Relaxed surfaces of C5Zr6Hg6 (P-3m1)

Miller indices refer to the conventional cell with roughly a = 3.4 Å, c = 31.4 Å. A slab's termination, or an adsorbate's site, needn't be the most stable one. Unless it was free, the lattice is the bulk crystal's, which may come from another functional.

A (0001) slab (5 C, 6 Hg and 6 Zr atoms), relaxed in r2SCAN:
17
Lattice="3.3537 0 0 -1.6768 2.9044 0 0 0 42.9589" pbc="T T F"
Hg -0.226 1.572 6.902
Hg 1.454 0.601 9.601
Hg 1.455 0.598 12.443
Zr -0.221 1.565 14.856
C 1.456 0.597 15.996
Zr 1.456 2.533 17.493
C -0.22 1.565 18.762
Zr 1.457 0.597 20.152
C 1.457 2.533 21.485
Zr -0.22 1.565 22.818
C 1.457 0.597 24.208
Zr 1.457 2.533 25.477
C -0.219 1.565 26.974
Zr 1.458 0.597 28.114
Hg -0.218 1.565 30.528
Hg -0.183 1.56 33.37
Hg 1.482 0.595 36.07
